Relaxed surfaces of BaCs2Sb8Zn4Ga4O32 (P-4)

Miller indices refer to the conventional cell with roughly a = 10.3 Å, c = 6.2 Å. A slab's termination, or an adsorbate's site, needn't be the most stable one. Unless it was free, the lattice is the bulk crystal's, which may come from another functional.

A (100) slab (2 Ba, 4 Cs, 8 Ga, 64 O, 16 Sb and 8 Zn atoms), relaxed in r2SCAN:
102
Lattice="10.3103 0 0 0 12.3765 0 0 0 26.6903" pbc="T T F"
Cs 5.393 1.401 8.262
Cs 5.392 7.591 8.259
O 8.403 1.6 8.522
O 8.403 7.788 8.522
O 8.689 4.608 8.715
O 8.689 10.796 8.715
O 0.468 2.988 9.542
O 0.468 9.176 9.542
O 0.38 0.016 9.643
Ga 8.67 0.075 9.61
O 0.38 6.204 9.644
Ga 8.67 6.264 9.611
O 2.966 0.057 9.837
O 3.001 2.906 9.826
Sb 8.731 3.024 9.809
O 2.966 6.245 9.837
O 3.001 9.094 9.826
Sb 8.731 9.212 9.809
Zn 1.599 4.627 9.874
Zn 1.597 10.815 9.875
Sb 1.602 1.459 9.993
Sb 1.602 7.646 9.992
O 6.763 3.117 10.327
O 6.82 6.063 10.329
O 6.763 9.306 10.327
O 6.82 12.251 10.329
O 8.893 1.486 11.099
O 8.893 7.674 11.099
O 8.808 4.416 11.413
O 8.809 10.604 11.413
O 4.774 4.561 11.582
Sb 6.827 4.616 11.632
O 4.774 10.749 11.582
Sb 6.828 10.804 11.632
Zn 6.778 1.447 11.684
O 4.619 1.486 11.679
Zn 6.775 7.635 11.683
O 4.618 7.674 11.679
Sb 3.46 3.046 11.827
O 2.183 4.577 11.804
Ga 3.566 6.078 11.807
Sb 3.46 9.235 11.826
O 2.183 10.765 11.803
Ga 3.567 12.266 11.806
O 1.922 1.585 11.908
O 1.923 7.773 11.907
O 6.737 3.086 12.933
O 6.736 9.274 12.932
O 6.892 6.046 12.98
O 6.89 12.235 12.98
Ba 10.307 5.964 13.342
Ba 0.003 12.153 13.348
O 3.421 6.046 13.71
O 3.419 12.234 13.71
O 3.574 3.085 13.758
O 3.574 9.274 13.758
O 8.388 1.585 14.783
O 8.388 7.773 14.782
Sb 6.85 3.046 14.864
O 8.128 4.577 14.887
Ga 6.743 6.078 14.884
Sb 6.85 9.235 14.864
O 8.128 10.765 14.886
Ga 6.744 12.266 14.883
Zn 3.535 1.447 15.007
O 5.692 1.486 15.011
Zn 3.533 7.636 15.007
O 5.692 7.674 15.011
Sb 3.483 4.616 15.059
O 5.537 4.561 15.108
O 5.537 10.749 15.108
Sb 3.483 10.804 15.059
O 1.502 4.415 15.277
O 1.502 10.604 15.277
O 1.418 1.485 15.591
O 1.418 7.674 15.591
O 3.547 3.117 16.364
O 3.49 6.063 16.362
O 3.547 9.306 16.363
O 3.491 12.251 16.361
Sb 8.708 1.458 16.698
Sb 8.709 7.647 16.698
Zn 8.713 4.627 16.816
Zn 8.711 10.815 16.816
O 7.344 0.057 16.853
O 7.309 2.905 16.864
Sb 1.58 3.024 16.882
O 7.344 6.246 16.853
O 7.31 9.094 16.864
Sb 1.58 9.212 16.882
O 9.93 0.015 17.046
O 9.93 6.204 17.047
Ga 1.64 0.075 17.08
O 9.842 2.988 17.148
Ga 1.64 6.263 17.08
O 9.842 9.176 17.148
O 1.621 4.608 17.976
O 1.622 10.797 17.976
O 1.907 1.6 18.168
O 1.908 7.788 18.168
Cs 4.918 1.403 18.431
Cs 4.918 7.589 18.429

A (110) slab (4 Ba, 8 Cs, 16 Ga, 128 O, 32 Sb and 16 Zn atoms), relaxed in r2SCAN:
204
Lattice="12.3765 0 0 0 14.581 0 0 0 30.961" pbc="T T F"
Cs 1.44 7.328 8.244
Cs 7.489 7.264 8.209
O 7.869 2.431 8.449
O 4.659 2.815 8.435
O 10.929 2.673 8.517
O 8.995 9.914 8.476
O 2.833 10.013 8.503
O 1.58 2.439 8.613
O 6.156 9.868 8.57
O 12.35 9.908 8.623
Ba 0.214 0.156 8.804
Ga 6.315 3.096 9.357
Zn 10.649 10.295 9.438
Sb 3.105 3.341 9.495
Sb 9.301 3.27 9.454
Zn 4.531 10.439 9.493
Sb 7.597 10.664 9.545
Ga 0.04 3.386 9.594
Sb 1.429 10.708 9.582
O 7.767 4.448 9.951
O 1.547 4.536 9.981
O 4.491 4.627 10.143
O 10.809 4.551 10.132
O 0.141 12.073 10.129
O 9.199 11.744 10.237
O 3.003 11.793 10.293
O 6.226 11.797 10.311
O 4.579 14.211 10.711
O 10.786 14.227 10.684
O 3.112 6.932 10.85
O 6.061 6.913 10.831
O 9.329 6.884 10.822
O 12.263 6.922 10.841
O 12.3 2.033 10.9
O 6.106 2.153 10.93
O 7.759 14.093 10.864
O 1.577 14.16 10.883
O 3.163 2.149 11.003
O 9.373 2.133 11.007
O 7.708 9.311 11
O 1.5 9.372 11.036
O 4.551 9.343 11.192
O 10.742 9.327 11.187
Zn 7.645 5.747 11.604
Sb 9.266 13.126 11.614
Ga 6.197 13.167 11.613
Zn 1.47 5.819 11.678
Sb 4.633 5.867 11.664
Sb 10.841 5.863 11.668
Sb 3.114 13.172 11.656
Ga 0.028 13.109 11.764
Sb 4.688 1.245 11.917
Sb 10.86 1.218 11.98
Zn 7.694 1.292 11.959
Ga 6.15 8.524 11.97
Ga 12.331 8.53 11.998
Zn 1.53 1.308 12.099
Sb 3.04 8.494 12.096
Sb 9.221 8.461 12.079
O 9.312 4.911 12.522
O 10.816 12.331 12.535
O 6.075 4.938 12.608
O 12.273 4.908 12.591
O 3.103 4.952 12.569
O 4.634 12.384 12.595
O 7.757 12.314 12.75
O 6.101 0.246 12.811
O 9.396 0.195 12.845
O 1.555 12.329 12.75
O 3.192 0.244 12.858
O 12.284 0.204 12.855
O 1.49 7.6 12.926
O 7.685 7.556 12.901
O 4.558 7.445 13.009
O 10.751 7.434 13.007
O 4.589 2.586 13.402
O 10.794 2.573 13.419
O 1.549 2.793 13.406
O 7.748 2.768 13.377
O 0.028 9.846 13.427
O 6.22 9.807 13.428
O 2.999 9.948 13.412
O 9.192 9.914 13.399
Ga 6.147 3.689 14.074
Ga 12.341 3.723 14.117
Sb 3.082 3.79 14.141
Sb 9.264 3.777 14.121
Zn 4.659 10.993 14.051
Zn 10.834 10.984 14.074
Sb 1.465 10.923 14.192
Sb 7.658 10.909 14.157
O 4.633 4.679 14.947
O 10.804 4.679 14.936
O 1.552 4.811 15.074
O 7.741 4.801 15.055
O 2.968 11.889 15.14
O 6.252 11.869 15.133
O 9.166 11.872 15.124
O 0.06 11.892 15.15
Ba 6.162 7.269 15.427
Cs 4.642 14.546 15.431
Cs 7.726 14.577 15.382
Cs 10.831 0.035 15.53
Ba 12.35 7.312 15.534
Cs 1.538 0.004 15.579
O 0.063 2.712 15.828
O 2.978 2.709 15.837
O 6.248 2.689 15.811
O 9.156 2.692 15.821
O 1.552 9.78 15.906
O 7.74 9.77 15.887
O 4.616 9.902 16.025
O 10.822 9.902 16.014
Sb 1.47 3.672 16.804
Sb 7.653 3.658 16.769
Sb 3.076 10.804 16.84
Sb 9.27 10.791 16.82
Ga 6.153 10.858 16.844
Zn 4.646 3.597 16.887
Zn 10.847 3.588 16.91
Ga 12.335 10.892 16.887
O 9.187 4.633 17.549
O 6.216 4.735 17.534
O 0.032 4.774 17.533
O 4.606 12.008 17.542
O 3.003 4.667 17.562
O 1.56 11.813 17.584
O 7.737 11.788 17.555
O 10.777 11.995 17.559
O 7.678 6.981 18.035
O 4.563 7.147 17.955
O 10.746 7.136 17.952
O 1.496 7.025 18.06
O 9.38 14.337 18.103
O 12.29 14.335 18.15
O 3.208 14.386 18.116
O 6.096 14.377 18.106
O 1.569 2.267 18.211
O 7.743 2.252 18.211
O 4.628 2.25 18.426
O 10.823 2.197 18.366
O 9.291 9.629 18.392
O 12.263 9.643 18.353
O 3.124 9.67 18.439
O 6.084 9.673 18.37
Sb 3.032 6.12 18.882
Sb 9.228 6.087 18.865
Zn 7.718 13.273 18.862
Ga 6.143 6.051 18.963
Ga 12.338 6.057 18.991
Zn 1.506 13.289 19.002
Sb 10.876 13.336 19.044
Sb 4.672 13.363 18.981
Ga 6.217 1.472 19.197
Ga 0.009 1.414 19.348
Sb 9.303 1.409 19.305
Sb 3.078 1.455 19.347
Sb 4.653 8.718 19.293
Sb 10.821 8.714 19.297
Zn 7.658 8.762 19.284
Zn 1.456 8.834 19.357
O 10.74 5.238 19.769
O 4.554 5.254 19.774
O 7.688 5.209 19.925
O 1.52 5.27 19.961
O 3.185 12.448 19.954
O 9.351 12.432 19.958
O 12.295 12.428 20.031
O 7.765 0.421 20.078
O 1.571 0.488 20.097
O 9.3 7.649 20.111
O 3.141 7.697 20.139
O 6.074 7.659 20.12
O 12.249 7.668 20.13
O 6.112 12.548 20.061
O 4.598 0.354 20.277
O 10.767 0.37 20.25
O 0.038 2.784 20.65
O 3.01 2.837 20.725
O 9.191 2.788 20.668
O 6.329 2.508 20.832
O 4.621 10.03 20.829
O 10.68 9.954 20.818
O 7.736 10.045 20.98
O 1.579 10.133 21.01
Sb 1.408 3.917 21.416
Sb 7.617 3.873 21.379
Ga 6.228 11.195 21.367
Zn 10.719 4.142 21.468
Zn 4.461 4.286 21.523
Sb 9.294 11.24 21.466
Sb 3.113 11.311 21.507
Ga 0.126 11.485 21.604
Ba 6.402 14.425 22.157
O 6.162 4.673 22.338
O 7.769 12.142 22.348
O 12.345 4.713 22.391
O 4.741 11.908 22.444
O 9.021 4.568 22.458
O 2.806 4.667 22.485
O 10.847 11.766 22.526
O 1.681 12.15 22.512
Cs 7.628 7.253 22.717
Cs 1.3 7.317 22.752

A (111) slab (3 Ba, 6 Cs, 12 Ga, 96 O, 24 Sb and 12 Zn atoms), relaxed in r2SCAN with the first 75 atoms held:
153
Lattice="12.0249 0 0 3.1846 11.5955 0 0 0 31.8418" pbc="T T F"
O 9.887 1.721 12.421
O 2.405 7.629 12.538
Ga 10.185 9.427 12.688
Ga 4.289 1.608 12.801
O 11.963 3.572 12.908
O 4.711 9.409 12.884
Zn 7.831 1.231 12.992
O 9.376 7.674 13.236
O 2.728 4.843 13.297
O 11.897 8.63 13.292
O 6.502 11.5 13.304
Sb 10.125 3.36 13.567
O 4.613 6.801 13.64
O 5.919 1.133 13.716
Zn 1.709 3.14 13.798
Cs 14.054 10.714 13.912
Zn 11.235 6.728 13.958
O 6.931 8.794 14.116
O 8.287 3.034 14.181
Ga 2.708 6.538 14.216
O 0.991 1.205 14.529
O 3.532 2.167 14.574
O 10.252 5.029 14.581
O 9.56 9.913 14.551
O 8.199 0.444 14.927
O 12.941 6.247 14.944
Zn 5.032 8.576 14.883
Sb 8.575 8.154 14.966
Ba 5.656 4.312 15.087
Sb 2.745 0.476 15.197
O 10.525 2.228 15.239
Sb 6.304 0.154 15.351
O 3.024 8.112 15.38
O 7.798 6.31 15.475
O 0.996 3.547 15.687
O 10.218 7.34 15.798
O 5.045 10.409 15.752
Ga 8.625 2.102 15.927
O 7.627 11.473 15.965
O 3.161 5.52 16.113
Sb 12.201 1.842 16.269
Sb 9.493 5.529 16.339
Cs 12.467 9.505 16.263
O 6.513 1.855 16.489
Sb 13.203 5.257 16.621
O 5.324 7.439 16.56
O 7.884 8.615 16.745
O 11.529 0.062 16.751
O 8.652 3.833 16.776
O 1.966 1.134 16.992
Sb 3.465 7.294 17.108
O 9.887 10.888 17.139
O 11.245 5.201 17.256
Ga 7 6.999 17.405
Ga 4.289 10.776 17.519
O 8.779 1.144 17.626
O 13.552 6.981 17.602
Zn 7.831 10.399 17.71
O 11.569 2.415 18.015
O 6.192 5.246 17.954
O 8.712 6.202 18.01
O 3.318 9.072 18.022
Sb 6.941 0.932 18.284
O 1.428 4.373 18.358
O 5.919 10.3 18.434
Zn 10.549 0.712 18.516
Cs 10.869 8.287 18.63
Zn 8.05 4.301 18.676
O 3.747 6.366 18.834
O 5.102 0.606 18.899
Ga 11.549 4.11 18.934
O 13.015 10.373 19.247
O 7.068 2.601 19.299
O 6.375 7.485 19.269
O 3.532 11.334 19.292
O 12.309 5.105 7.848
O 3.396 5.852 7.979
Cs 3.338 0.981 8.485
Zn 10.894 4.125 8.498
O 12.812 10.004 8.628
Sb 1.737 5.769 8.884
O 9.185 3.666 8.996
Zn 4.866 5.455 9.121
O 10.042 11.094 9.263
Zn 14.324 9.249 9.459
O 4.154 3.598 9.825
O 6.545 4.767 9.752
O 13.301 7.395 9.763
O 9.55 0.797 9.873
Sb 11.719 10.66 10.094
O 11.474 3.099 10.156
O 3.911 8.674 10.217
O 1.642 4.634 10.516
Zn 8.639 11.078 10.528
Sb 9.542 2.574 10.575
Sb 5.974 3.138 10.631
O 6.576 10.775 10.679
O 10.971 8.711 10.778
O 4.027 5.998 10.892
O 5.162 1.4 11.035
Ba 8.621 6.738 10.981
Cs 0.655 0.428 11.187
O 7.664 2.499 11.242
O 13.338 9.818 11.185
Ga 11.861 4.501 11.365
O 6.3 7.882 11.476
Sb 3.347 4.282 11.583
Sb 12.653 8.022 11.615
O 9.739 4.297 11.779
O 8.529 9.636 11.834
O 11.749 6.272 11.884
Sb 4.338 7.737 11.863
O 10.94 11.086 11.947
O 2.733 2.494 12.01
O 5.179 3.745 12.322
Sb 6.626 9.721 12.317
Zn 1.887 6.149 19.429
Ba 2.434 1.618 19.728
O 9.814 3.884 19.718
Sb 5.444 5.797 19.696
O 8.264 9.657 19.661
Sb 2.82 9.631 19.944
O 10.535 11.36 19.887
O 12.105 5.702 20.111
O 4.559 3.82 20.18
O 13.962 7.893 20.299
Sb 6.354 9.382 20.251
O 9.823 1.122 20.545
O 6.991 4.856 20.539
Ga 8.465 11.365 20.57
O 4.465 9.134 20.748
O 12.088 3.134 20.83
Sb 12.116 10.887 20.961
O 6.632 11.218 21.004
Sb 6.245 3.046 21.1
O 11.403 9.106 21.344
Sb 10.175 2.922 21.389
O 4.553 6.24 21.362
O 5.754 1.267 21.59
O 13.847 10.038 21.71
Ga 12.911 8.203 21.781
O 6.932 8.491 21.822
Ga 3.966 4.613 21.925
Sb 12.451 4.978 21.854
O 8.086 2.912 22.022
O 2.182 4.239 22.097
O 10.672 4.596 22.465
O 5.386 3.769 22.717
O 12.769 6.663 22.741
O 11.361 11.369 22.721
Ga 8.564 1.438 23.031
O 10.26 2.01 23.129
Cs 7.79 6.257 23.111

A (111) slab (3 Ba, 6 Cs, 12 Ga, 96 O, 24 Sb and 12 Zn atoms), relaxed in r2SCAN with the first 77 atoms held:
153
Lattice="12.0249 0 0 3.1846 11.5955 0 0 0 31.8096" pbc="T T F"
Cs 0.442 0.337 12.425
Sb 3.36 4.27 12.432
Sb 12.678 7.957 12.502
O 9.697 4.283 12.651
O 8.509 9.867 12.722
Sb 4.363 7.685 12.783
O 2.688 2.49 12.913
O 11.836 6.261 12.938
O 11.068 11.043 12.908
O 5.151 3.562 13.154
O 9.887 1.721 13.301
Sb 6.65 9.722 13.271
O 2.405 7.629 13.418
Ga 10.185 9.427 13.568
Ga 4.289 1.608 13.682
O 11.963 3.572 13.788
O 4.711 9.409 13.764
Zn 7.831 1.231 13.873
O 9.376 7.674 14.116
O 2.728 4.843 14.178
O 11.897 8.63 14.172
O 6.502 11.5 14.184
Sb 10.125 3.36 14.447
O 4.613 6.801 14.521
O 5.919 1.133 14.597
Zn 1.709 3.14 14.679
Zn 11.235 6.728 14.839
Cs 14.054 10.714 14.792
O 6.931 8.794 14.997
O 8.287 3.034 15.062
Ga 2.708 6.538 15.096
O 0.991 1.205 15.409
O 9.56 9.913 15.431
O 3.532 2.167 15.454
O 10.252 5.029 15.461
O 8.199 0.444 15.807
O 12.941 6.247 15.825
Sb 8.575 8.154 15.846
Zn 5.032 8.576 15.763
Ba 5.656 4.312 15.968
Sb 2.745 0.476 16.077
O 10.525 2.228 16.12
Sb 6.304 0.154 16.231
O 3.024 8.112 16.26
O 7.798 6.31 16.355
O 0.996 3.547 16.567
O 5.045 10.409 16.632
O 10.218 7.34 16.678
Ga 8.625 2.102 16.807
O 7.627 11.473 16.845
O 3.161 5.52 16.993
Sb 12.201 1.842 17.15
Cs 12.467 9.505 17.143
Sb 9.493 5.529 17.219
O 6.513 1.855 17.369
O 5.324 7.439 17.44
Sb 13.203 5.257 17.501
O 11.529 0.062 17.631
O 7.884 8.615 17.626
O 8.652 3.833 17.656
O 1.966 1.134 17.872
Sb 3.465 7.294 17.989
O 9.887 10.888 18.019
O 11.245 5.201 18.136
Ga 7 6.999 18.286
Ga 4.289 10.776 18.399
O 8.779 1.144 18.506
O 13.552 6.981 18.482
Zn 7.831 10.399 18.59
O 6.192 5.246 18.834
O 11.569 2.415 18.895
O 8.712 6.202 18.89
O 3.318 9.072 18.902
Sb 6.941 0.932 19.165
O 1.428 4.373 19.238
O 5.919 10.3 19.315
Zn 10.549 0.712 19.396
O 11.092 1.683 8.349
O 12.885 4.227 8.566
Cs 2.121 1.469 8.887
O 3.127 5.926 9.125
Ga 10.676 0.171 9.184
Zn 11.195 3.429 9.176
O 12.718 10.208 9.382
O 6.295 7.021 9.509
O 3.315 10.78 9.56
Sb 13.402 5.614 9.778
O 9.275 3.597 9.883
Zn 4.906 5.65 9.871
O 10.147 11.13 10.118
Zn 14.421 9.208 10.175
O 11.492 5.5 10.384
Ga 5.851 8.486 10.361
O 6.778 10.127 10.418
O 6.549 4.459 10.45
Ba 8.706 6.043 10.648
O 4.11 3.559 10.719
O 13.447 7.444 10.684
O 9.615 0.716 10.803
Sb 11.709 10.577 11.048
O 4.119 8.581 11.069
O 11.484 2.841 11.19
Zn 8.662 11.075 11.201
Sb 5.899 2.977 11.41
Sb 9.555 2.567 11.47
O 1.677 4.671 11.51
O 6.169 10.768 11.598
O 10.992 8.74 11.654
O 5.087 1.253 11.896
O 4.264 5.95 11.888
O 13.391 9.756 11.967
O 7.627 2.34 12.061
Ga 11.789 4.542 12.1
O 6.342 7.994 12.277
Zn 8.04 4.328 19.457
O 5.016 0.699 19.658
Cs 10.596 8.24 19.72
Ga 11.527 4.149 19.758
O 3.782 6.336 19.755
O 7.088 2.676 20.132
O 3.547 11.285 20.208
O 6.383 7.539 20.296
O 12.985 10.437 20.363
O 9.703 4.025 20.481
Sb 5.453 5.727 20.533
Zn 1.919 5.974 20.455
Ba 2.405 2.081 20.59
O 10.355 11.47 20.847
O 11.797 5.762 20.92
Sb 2.74 9.616 20.877
O 8.16 9.596 20.897
Sb 6.203 9.551 21.02
O 4.727 3.963 21.134
O 13.948 7.819 21.175
O 10.041 1.204 21.4
Ga 8.384 11.533 21.393
O 11.961 3.171 21.566
O 6.922 5.063 21.719
O 4.491 9.025 21.715
Sb 6.398 3.085 21.9
O 6.539 11.265 21.933
Sb 9.964 2.971 22.052
O 2.125 4.716 22.159
Sb 12.058 10.967 22.159
O 11.345 9.074 22.421
O 5.449 1.524 22.461
Sb 12.33 4.961 22.584
Ga 12.894 8.147 22.673
O 13.94 9.836 22.72
O 8.149 2.886 22.828
Cs 9.107 7.05 22.993
O 10.623 4.301 23.409
O 12.399 6.621 23.597

A (101) slab (2 Ba, 4 Cs, 8 Ga, 64 O, 16 Sb and 8 Zn atoms), relaxed in r2SCAN with the first 39 atoms held:
102
Lattice="10.3103 0 0 0 12.0249 0 0 0 26.7642" pbc="T T F"
Cs 5.155 1.156 11.403
O 1.783 0.779 11.593
O 6.797 3.826 11.699
O 3.018 3.313 11.806
O 0.347 3.373 11.793
Ga 8.729 3.4 11.83
Sb 6.95 9.28 11.924
Sb 6.734 5.721 12.208
O 2.142 5.833 12.193
O 4.735 5.649 12.338
Sb 8.655 11.849 12.253
O 8.767 5.512 12.442
O 3.541 8.278 12.464
O 6.77 7.582 12.881
O 1.551 10.597 12.952
O 8.356 10.058 13.219
Zn 3.698 10.177 13.245
O 5.725 10.165 13.179
Zn 1.632 3.975 13.268
O 7.293 0.496 13.496
O 9.963 0.456 13.543
Sb 3.36 6.635 13.512
Ga 1.581 0.476 13.585
O 8.655 3.246 13.779
O 3.513 0.161 13.899
Cs 5.155 2.742 14.047
O 6.786 5.322 14.193
O 1.656 2.269 14.365
Sb 8.768 5.084 14.461
O 0.406 4.957 14.6
O 3.018 4.991 14.624
Ga 6.86 10.92 14.582
Zn 8.678 1.476 14.768
O 1.954 7.411 14.808
O 4.585 7.326 14.883
Zn 6.612 7.378 14.925
O 8.759 6.923 15.157
O 3.454 9.886 15.257
Ba 0 9.554 15.378
O 10.247 8.906 8.128
Cs 5.43 11.206 8.114
O 7.344 8.909 8.16
Sb 3.408 3.574 8.296
O 8.561 0.004 8.458
Ga 1.551 9.477 8.546
O 3.335 9.004 8.553
O 6.919 2.246 8.721
Zn 8.837 10.099 8.676
O 1.622 11.221 9.137
O 0.323 1.887 9.231
Sb 8.701 1.727 9.264
O 3.044 1.927 9.272
O 1.997 4.308 9.532
Ga 7.014 7.793 9.497
O 4.713 4.239 9.589
Zn 6.685 3.99 9.654
O 8.708 3.708 9.856
O 3.393 6.694 9.985
O 6.872 6.06 10.212
Ba 0.139 6.58 10.486
Sb 3.568 8.532 10.455
O 5.587 8.665 10.511
Sb 1.636 2.507 10.578
O 1.528 8.868 10.551
O 8.261 8.377 10.781
Ga 3.46 5.052 10.921
Sb 1.529 10.885 11.027
O 7.251 11.025 11.039
O 9.899 11.078 10.957
O 3.534 10.468 11.076
O 8.471 1.521 11.23
O 6.966 9.227 15.533
O 1.526 0.055 15.683
Sb 3.507 11.723 15.798
Sb 1.683 5.746 15.94
O 5.49 11.706 15.934
O 8.037 11.736 15.927
Ga 3.902 8.335 16.242
O 3.578 1.612 16.342
Sb 1.575 2.103 16.335
O 9.91 2.152 16.315
O 7.146 2.24 16.525
O 8.577 4.752 16.474
O 1.846 4.04 16.866
Ga 8.774 6.688 17.006
O 0.392 6.651 17.213
O 2.958 6.891 17.16
O 6.893 6.948 17.252
Sb 6.826 0.356 17.41
Cs 5.096 4.609 17.441
Sb 6.921 8.936 17.441
O 1.801 9.912 17.543
O 8.855 8.539 17.617
O 4.993 8.823 17.615
Sb 8.65 2.842 17.679
O 2.932 10.717 17.75
Zn 1.581 8.024 17.92
O 1.781 1.652 18.221
O 6.971 10.629 18.328
Zn 3.574 1.211 18.401
O 5.372 0.976 18.543
O 8.271 1.068 18.532

A (201) slab (3 Ba, 6 Cs, 12 Ga, 96 O, 24 Sb and 12 Zn atoms), relaxed in r2SCAN with the first 64 atoms held:
153
Lattice="10.3103 0 0 0 16.1084 0 0 0 29.8399" pbc="T T F"
O 8.767 4.726 12.491
O 8.527 0.516 12.603
O 3.018 2.44 12.615
O 0.347 2.493 12.583
Ga 8.729 2.53 12.609
Ga 6.86 10.537 12.731
Cs 5.155 0.27 12.945
Sb 3.36 6.138 13.132
O 9.904 14.2 13.231
O 1.783 16.086 13.249
Sb 1.542 14.043 13.336
O 7.292 14.219 13.269
O 1.544 11.983 13.449
O 3.524 13.742 13.53
Sb 3.576 11.72 13.619
O 5.576 11.858 13.569
O 3.454 9.782 13.708
O 8.168 11.688 13.728
Zn 1.632 3.546 13.778
Ba 0 9.509 13.932
O 1.954 7.299 14.1
O 6.786 5.123 14.207
O 4.585 7.243 14.199
Zn 6.612 7.306 14.221
O 6.856 9.338 14.241
Sb 8.655 15.402 14.187
O 8.655 3.027 14.5
Sb 8.768 4.987 14.539
O 8.759 6.952 14.591
O 0.406 4.913 14.711
O 3.018 4.953 14.723
Sb 6.95 12.867 14.722
Cs 5.155 2.64 14.919
O 7.293 0.337 15.139
Ga 1.581 0.347 15.229
O 9.963 0.315 15.197
Ga 3.45 8.513 15.16
O 1.551 14.449 15.259
O 1.656 2.297 15.376
O 3.513 0.153 15.63
O 3.541 12.099 15.562
O 5.725 14.116 15.616
Sb 1.655 6.069 15.721
O 8.356 14.029 15.689
Zn 3.698 14.15 15.674
Zn 8.678 1.681 16.017
O 2.142 9.702 16.112
Sb 6.734 9.601 16.163
O 6.77 11.58 16.185
O 6.797 7.644 16.306
O 4.735 9.576 16.309
O 0.347 7.247 16.543
O 8.767 9.481 16.452
O 8.527 5.271 16.564
O 3.018 7.194 16.576
Ga 8.729 7.285 16.57
Ga 6.86 15.292 16.692
Cs 5.155 5.025 16.906
Sb 3.36 10.893 17.093
O 9.904 2.846 17.192
O 7.292 2.865 17.23
O 1.783 4.732 17.21
Sb 1.542 2.69 17.297
O 1.544 0.629 17.41
O 2.087 15.81 8.422
Sb 3.153 1.26 9.028
O 8.535 9.387 9.246
Zn 1.527 14.897 9.946
O 6.827 0.737 9.995
O 0.189 11.971 9.981
O 1.813 2.456 10.075
O 4.524 2.835 10.075
Cs 5.507 13.466 10.15
Zn 6.503 2.652 10.292
O 6.983 4.608 10.292
Ba 0.011 4.43 10.425
O 8.447 14.565 10.421
Sb 9.289 10.533 10.517
Sb 8.591 0.322 10.629
O 8.89 2.274 10.634
Sb 7.028 8.246 10.653
O 0.296 0.143 10.789
O 3.066 0.271 10.796
O 7.843 11.709 11.118
Ga 1.54 11.705 11.309
Ga 3.585 3.686 11.362
O 1.669 13.67 11.402
O 5.777 9.601 11.476
O 3.432 7.338 11.626
O 0.581 10.058 11.553
O 3.367 11.331 11.622
Sb 1.637 1.289 11.746
Zn 3.936 9.11 11.931
O 8.313 9.249 11.871
Zn 8.58 13.308 11.918
O 2.214 4.887 11.993
Sb 6.749 4.892 12.167
O 6.826 6.877 12.184
O 6.814 2.898 12.366
O 4.752 4.826 12.379
O 3.51 2.368 17.424
Sb 3.555 0.37 17.648
O 5.579 0.445 17.564
O 8.156 0.365 17.686
Zn 1.674 8.374 17.683
Ba 0.053 14.071 17.759
O 3.354 14.498 17.761
O 1.9 11.95 17.956
Sb 8.674 4.042 18.14
O 6.822 9.903 18.139
O 4.683 11.994 18.057
O 6.931 14.008 18.074
Zn 6.673 11.979 18.171
O 8.844 11.755 18.288
O 8.673 7.791 18.477
Sb 8.827 9.766 18.495
Sb 6.907 1.468 18.746
O 0.47 9.635 18.714
O 3.104 9.737 18.679
O 7.168 5.262 18.933
O 9.984 5.135 19.019
Ga 3.883 13.303 19.144
O 1.583 3.09 19.209
Ga 1.632 5.063 19.172
O 1.714 7.073 19.18
O 3.434 0.547 19.548
O 3.591 5.044 19.454
Cs 5.389 7.78 19.48
O 5.545 2.613 19.62
O 8.098 2.885 19.715
Sb 1.745 10.875 19.719
Zn 9.275 6.722 20
Sb 6.945 14.352 19.96
Zn 3.292 2.329 20.08
O 6.974 0.17 20.216
Ga 8.856 12.062 20.215
O 7.631 5.596 20.318
O 6.918 12.381 20.327
O 8.841 14.026 20.251
O 5.037 14.238 20.267
Ga 6.487 3.986 20.436
O 8.499 10.154 20.377
O 3.06 12.172 20.381
O 0.377 11.956 20.516
Sb 1.678 7.53 21.053
O 2.095 9.448 21.127
O 1.585 5.423 21.162
Sb 3.568 5.042 21.359
O 10.151 7.575 21.456
O 5.485 4.94 21.636
O 3.262 3.217 21.768
O 3.437 7.012 21.853
Cs 4.988 11.061 22.146
